Relaxed structures from a DFT study of a vacancy of O next to a vacancy of O in ZrO2 (P21/c)

They can include metastable forms and reference structures, such as a clean host or a free molecule. Learned potentials proposed many of the starting structures, and made any amorphous part.

A periodic cell (O94Zr48, charge +1, net moment 1 μB), relaxed in r2SCAN:
142
Lattice="-4.2817 -10.4501 -5.2588 4.2817 -10.4501 5.2588 -11.1779 5.2251 5.2588" pbc="T T T"
Zr -3.394 -10.227 -3.726
O -4.962 -9.105 -2.749
O -4.47 -11.796 -2.501
O -4.479 -6.567 -2.513
O -2.623 -14.81 -1.79
O -7.787 -9.59 -1.818
O -2.638 -9.569 -1.823
O -2.604 -4.283 -1.825
Zr -6.051 -10.658 -1.524
Zr -6.076 -5.467 -1.534
Zr -3.798 -13.287 -1.096
Zr -8.979 -8.066 -1.103
Zr -3.819 -8.05 -1.1
O -2.069 -17.444 -0.838
O -7.23 -12.188 -0.837
O -2.087 -12.182 -0.806
O -7.247 -6.976 -0.818
O -2.103 -6.951 -0.809
O -12.421 -6.925 -0.782
O -0.218 -19.621 -0.11
O -5.384 -14.412 -0.136
O -0.237 -14.398 -0.113
O -10.563 -9.18 -0.113
O -5.394 -9.184 -0.115
O -0.241 -9.162 -0.114
O -10.548 -3.957 -0.116
O -5.396 -3.967 -0.121
O -4.912 -11.716 0.12
O -10.071 -6.501 0.12
O -4.922 -6.493 0.118
O -3.046 -3.459 0.749
O -3.073 -13.927 0.827
O -8.219 -8.722 0.806
O -3.065 -8.71 0.819
O -13.366 -3.493 0.823
O -8.217 -3.496 0.815
Zr -1.338 -18.064 1.101
Zr -6.485 -12.838 1.098
Zr -1.342 -12.841 1.103
Zr -11.666 -7.613 1.103
Zr -6.493 -7.621 1.105
Zr -1.343 -7.617 1.101
Zr -11.637 -2.392 1.112
Zr -6.501 -2.388 1.109
Zr -1.338 -2.426 1.18
Zr -4.261 -15.455 1.523
Zr 0.908 -15.452 1.523
Zr -9.406 -10.228 1.526
Zr -4.252 -10.231 1.53
Zr 0.889 -10.246 1.545
Zr -9.41 -5.01 1.525
Zr -4.249 -5.006 1.525
Zr 0.926 -5.025 1.528
Zr -4.253 0.22 1.52
O -2.524 -16.543 1.803
O -7.677 -11.331 1.816
O -2.515 -11.316 1.817
O -12.864 -6.109 1.825
O -7.687 -6.115 1.828
O -2.526 -6.095 1.81
O -7.683 -0.878 1.82
O -2.502 -0.854 1.751
O -5.831 -14.327 2.506
O -0.689 -14.345 2.515
O -10.988 -9.11 2.514
O -5.829 -9.1 2.52
O -0.659 -9.118 2.516
O -10.983 -3.886 2.516
O -5.822 -3.88 2.508
O -0.659 -3.904 2.466
O -5.834 1.341 2.518
O -5.355 -17.021 2.748
O -10.489 -11.811 2.743
O -5.347 -11.789 2.75
O -10.523 -6.568 2.745
O -5.343 -6.559 2.744
O -0.201 -6.587 2.749
O -5.35 -1.342 2.739
O -0.195 -11.814 2.757
O -10.503 -1.352 2.753
O -8.657 -14.788 3.431
O -3.509 -14.808 3.445
O -8.648 -9.559 3.435
O -8.653 -4.339 3.443
O -3.476 -4.324 3.409
O 1.631 -9.663 3.523
O -3.501 -9.573 3.45
O -8.655 0.876 3.45
Zr -6.93 -15.898 3.74
Zr -12.067 -10.67 3.735
Zr -6.922 -10.665 3.733
Zr -1.778 -10.669 3.737
Zr -1.771 -5.46 3.731
Zr -12.084 -5.436 3.735
Zr -6.924 -5.444 3.733
Zr -12.073 -0.218 3.731
Zr -6.924 -0.22 3.736
Zr 0.383 -13.328 4.14
Zr -4.682 -2.828 4.148
Zr -9.857 2.377 4.142
Zr -9.818 -13.267 4.166
Zr -4.691 -13.285 4.155
Zr -9.844 -8.055 4.155
Zr -4.691 -8.057 4.161
Zr 0.468 -8.062 4.167
Zr -9.838 -2.841 4.158
O -2.953 -12.195 4.446
O -2.967 -6.953 4.449
O -8.108 -12.178 4.456
O -8.135 -6.925 4.483
O -8.119 -1.739 4.456
O -1.115 -9.189 5.148
O -6.259 -3.956 5.144
O -6.272 -9.18 5.158
O -11.107 3.936 5.322
O -10.935 -11.708 5.375
O -5.78 -11.718 5.381
O -0.617 -11.732 5.37
O -10.942 -6.48 5.384
O -5.79 -6.496 5.373
O -0.63 -6.504 5.374
O -5.78 -1.268 5.367
O -10.97 -1.2 5.367
O -9.08 -8.729 6.055
O -3.939 -8.716 6.077
O 1.203 -8.686 6.093
O -9.088 -3.508 6.104
O -3.924 -3.495 6.054
O -9.154 1.763 6.074
Zr -7.364 -7.624 6.368
Zr -2.206 -7.625 6.367
Zr -7.353 -2.391 6.354
Zr -5.125 -10.233 6.793
Zr -5.102 -5.011 6.774
O -8.546 -11.319 7.075
O -3.396 -6.108 7.078
O -8.514 -0.865 7.062
O -8.605 -6.191 7.188
O -6.712 -9.108 7.813
O -6.721 -3.904 7.78
O -6.217 -6.562 7.99
Zr -7.735 -5.376 8.958

A periodic cell (O94Zr48), relaxed in r2SCAN:
142
Lattice="-4.2817 -10.4501 -5.2588 4.2817 -10.4501 5.2588 -11.1779 5.2251 5.2588" pbc="T T T"
Zr -3.392 -10.223 -3.733
O -4.963 -9.102 -2.742
O -4.474 -11.797 -2.514
O -4.479 -6.567 -2.514
O -2.618 -14.787 -1.828
O -7.782 -9.607 -1.81
O -2.639 -9.576 -1.803
O -2.632 -4.352 -1.818
Zr -6.045 -10.676 -1.523
Zr -6.053 -5.446 -1.524
Zr -3.816 -13.287 -1.103
Zr -8.955 -8.082 -1.12
Zr -3.82 -8.054 -1.098
O -2.097 -17.402 -0.806
O -7.234 -12.198 -0.819
O -2.087 -12.186 -0.822
O -12.39 -6.959 -0.801
O -2.088 -6.962 -0.813
O -7.258 -6.922 -0.781
O -0.246 -19.629 -0.116
O -5.391 -14.411 -0.112
O -0.232 -14.401 -0.145
O -5.399 -9.181 -0.115
O -0.249 -9.18 -0.108
O -10.514 -4.03 -0.098
O -5.389 -3.957 -0.121
O -0.247 -3.953 -0.116
O -4.909 -11.72 0.118
O -4.908 -6.496 0.118
O -3.058 -13.947 0.808
O -8.225 -8.715 0.804
O -3.071 -8.706 0.823
O -13.381 -3.476 0.822
O -8.213 -3.479 0.822
O -3.067 -3.487 0.816
Zr -1.339 -18.063 1.106
Zr -6.485 -12.842 1.11
Zr -1.334 -12.838 1.093
Zr -11.66 -7.592 1.123
Zr -6.501 -7.609 1.105
Zr -1.341 -7.618 1.111
Zr -11.654 -2.389 1.108
Zr -6.485 -2.398 1.097
Zr -1.335 -2.395 1.1
Zr -4.256 -15.449 1.541
Zr 0.9 -15.449 1.517
Zr -9.39 -10.225 1.514
Zr -4.255 -10.229 1.529
Zr 0.898 -10.23 1.528
Zr -9.42 -4.994 1.542
Zr -4.252 -5.007 1.525
Zr 0.898 -5.003 1.526
Zr -4.25 0.21 1.529
O -2.537 -16.562 1.831
O -7.649 -11.317 1.81
O -2.519 -11.322 1.808
O -12.833 -6.067 1.812
O -7.696 -6.104 1.821
O -2.523 -6.097 1.821
O -7.663 -0.865 1.795
O -2.517 -0.873 1.805
O -10.97 -9.121 2.446
O -5.828 -14.32 2.519
O -0.672 -14.329 2.498
O -5.829 -9.103 2.518
O -0.679 -9.105 2.522
O -10.991 -3.869 2.522
O -5.83 -3.886 2.51
O -0.676 -3.882 2.517
O -5.834 1.345 2.554
O -10.505 -11.805 2.742
O -0.194 -11.794 2.739
O -10.499 -6.569 2.707
O -5.355 -6.567 2.745
O -5.342 -1.355 2.74
O -5.363 -17.004 2.815
O -5.335 -11.791 2.754
O -0.201 -6.57 2.763
O -10.503 -1.338 2.751
O -3.489 -14.784 3.438
O -3.502 -9.576 3.449
O -8.637 0.88 3.441
O -8.684 -14.807 3.452
O -8.646 -9.572 3.457
O 1.646 -9.577 3.453
O -8.67 -4.359 3.466
O -3.506 -4.353 3.452
Zr -6.943 -15.899 3.747
Zr -12.077 -10.676 3.72
Zr -6.92 -10.673 3.734
Zr -1.772 -10.669 3.733
Zr -12.083 -5.434 3.732
Zr -6.931 -5.44 3.733
Zr -1.773 -5.45 3.744
Zr -12.081 -0.217 3.736
Zr -6.913 -0.23 3.72
Zr 0.467 -13.281 4.15
Zr -9.83 -8.058 4.138
Zr -9.848 -13.282 4.152
Zr -4.681 -13.287 4.162
Zr -4.69 -8.057 4.156
Zr 0.461 -8.061 4.169
Zr -9.847 -2.826 4.165
Zr -4.679 -2.835 4.153
Zr -9.832 2.384 4.156
O -8.101 -12.206 4.436
O -2.953 -12.193 4.436
O 2.198 -12.193 4.439
O -8.112 -6.964 4.444
O -2.957 -6.969 4.448
O -8.12 -1.745 4.44
O -6.26 -9.187 5.147
O -6.265 -3.94 5.139
O -1.118 -9.186 5.16
O -10.942 -11.713 5.374
O -5.786 -11.734 5.382
O -0.624 -11.72 5.369
O -10.933 -6.488 5.36
O -5.791 -6.487 5.373
O -0.642 -6.498 5.407
O -10.944 -1.267 5.382
O -5.819 -1.194 5.359
O -10.934 3.957 5.376
O -9.075 1.697 6.043
O -9.094 -8.705 6.072
O -3.939 -8.711 6.076
O 1.213 -8.713 6.084
O -9.099 -3.482 6.084
O -3.95 -3.469 6.084
Zr -7.361 -7.617 6.364
Zr -2.221 -7.616 6.382
Zr -7.37 -2.388 6.358
Zr -5.12 -10.234 6.788
Zr -5.131 -5.001 6.787
O -8.545 -11.321 7.068
O -8.55 -6.098 7.072
O -3.405 -6.102 7.063
O -8.562 -0.891 7.082
O -6.696 -9.107 7.775
O -6.716 -3.883 7.766
O -6.222 -6.571 8.003
Zr -7.796 -5.445 8.991

A periodic cell (O94Zr48, charge -1, net moment 1 μB), relaxed in r2SCAN:
142
Lattice="-4.2817 -10.4501 -5.2588 4.2817 -10.4501 5.2588 -11.1779 5.2251 5.2588" pbc="T T T"
Zr -3.391 -10.228 -3.725
O -4.964 -9.105 -2.739
O -4.486 -11.798 -2.507
O -4.472 -6.57 -2.519
O -2.624 -14.792 -1.82
O -7.786 -9.597 -1.81
O -2.626 -9.565 -1.809
O -2.634 -4.348 -1.81
Zr -6.055 -10.677 -1.522
Zr -6.044 -5.446 -1.533
Zr -3.816 -13.286 -1.098
Zr -8.957 -8.054 -1.116
Zr -3.818 -8.058 -1.097
O -2.091 -17.412 -0.817
O -7.238 -12.195 -0.81
O -2.094 -12.175 -0.802
O -12.349 -6.988 -0.834
O -7.227 -6.962 -0.822
O -2.089 -6.959 -0.816
O -0.253 -19.63 -0.118
O -5.396 -14.41 -0.096
O -0.242 -14.401 -0.12
O -5.391 -9.189 -0.114
O -0.237 -9.178 -0.137
O -10.535 -9.149 -0.12
O -5.393 -3.961 -0.113
O -0.256 -3.949 -0.119
O -4.912 -11.724 0.121
O -4.901 -6.495 0.119
O -3.06 -13.95 0.804
O -8.218 -8.701 0.819
O -3.063 -8.713 0.818
O -13.386 -3.488 0.823
O -8.265 -3.462 0.836
O -3.064 -3.488 0.819
Zr -1.336 -18.067 1.099
Zr -6.491 -12.839 1.118
Zr -1.338 -12.839 1.099
Zr -11.635 -7.567 1.088
Zr -6.486 -7.609 1.109
Zr -1.333 -7.613 1.102
Zr -11.657 -2.395 1.117
Zr -6.517 -2.394 1.1
Zr -1.333 -2.395 1.101
Zr -4.255 -15.454 1.55
Zr 0.901 -15.448 1.523
Zr -9.409 -10.212 1.527
Zr -4.257 -10.234 1.534
Zr 0.9 -10.225 1.517
Zr -9.448 -5.038 1.45
Zr -4.254 -5.004 1.53
Zr 0.906 -4.995 1.52
Zr -4.254 0.212 1.521
O -2.528 -16.56 1.81
O -7.682 -11.321 1.811
O -2.53 -11.333 1.821
O -7.669 -6.106 1.798
O -2.52 -6.097 1.818
O -7.677 -0.868 1.822
O -2.52 -0.877 1.811
O -12.891 -6.132 1.855
O -0.668 -14.327 2.509
O -10.975 -9.111 2.519
O -5.829 -9.102 2.517
O -0.673 -9.105 2.501
O -10.983 -3.883 2.463
O -5.83 -3.883 2.512
O -0.677 -3.882 2.521
O -5.826 1.342 2.507
O -5.84 -14.324 2.562
O -10.503 -11.798 2.743
O -5.357 -11.789 2.741
O -0.195 -11.793 2.739
O -10.491 -6.576 2.698
O -5.342 -6.568 2.747
O -5.354 -1.347 2.747
O -5.349 -17.017 2.797
O -0.199 -6.57 2.759
O -10.506 -1.342 2.753
O -3.441 -14.768 3.405
O -8.65 -9.579 3.449
O -3.503 -9.576 3.447
O 1.647 -9.578 3.442
O -8.654 0.868 3.438
O -8.663 -14.794 3.462
O -8.66 -4.353 3.467
O -3.501 -4.351 3.453
Zr -12.075 -10.666 3.726
Zr -6.923 -10.688 3.733
Zr -1.778 -10.68 3.74
Zr -1.772 -5.45 3.743
Zr -12.077 -5.446 3.71
Zr -6.947 -5.438 3.719
Zr -12.078 -0.212 3.739
Zr -6.919 -0.208 3.736
Zr -6.884 -15.862 3.81
Zr -9.841 -8.061 4.142
Zr -9.826 -2.842 4.137
Zr -9.846 -13.291 4.151
Zr -4.697 -13.333 4.172
Zr 0.461 -13.28 4.159
Zr -4.693 -8.058 4.158
Zr 0.461 -8.062 4.158
Zr -4.692 -2.834 4.159
Zr -9.815 2.395 4.16
O -8.114 -12.199 4.441
O 2.192 -12.187 4.441
O -8.109 -6.973 4.434
O -2.954 -6.974 4.438
O -8.106 -1.732 4.443
O -2.946 -12.178 4.468
O -6.265 -9.199 5.143
O -1.109 -9.189 5.138
O -6.261 -3.953 5.143
O -5.797 -11.751 5.38
O -10.941 -11.711 5.374
O -0.616 -11.725 5.379
O -10.936 -6.49 5.356
O -5.789 -6.497 5.376
O -0.635 -6.497 5.397
O -10.941 -1.261 5.381
O -5.785 -1.251 5.375
O -10.939 3.961 5.373
O -9.094 -8.705 6.07
O -3.944 -8.718 6.075
O 1.217 -8.716 6.076
O -9.096 -3.476 6.08
O -3.941 -3.477 6.085
O -9.104 1.728 6.05
Zr -7.358 -7.616 6.36
Zr -2.224 -7.607 6.381
Zr -7.357 -2.392 6.361
Zr -5.131 -10.242 6.783
Zr -5.103 -5.012 6.799
O -8.546 -11.303 7.07
O -8.549 -6.098 7.066
O -3.39 -6.097 7.051
O -8.547 -0.874 7.072
O -6.696 -9.103 7.771
O -6.708 -3.882 7.772
O -6.22 -6.567 8.007
Zr -7.796 -5.446 8.989
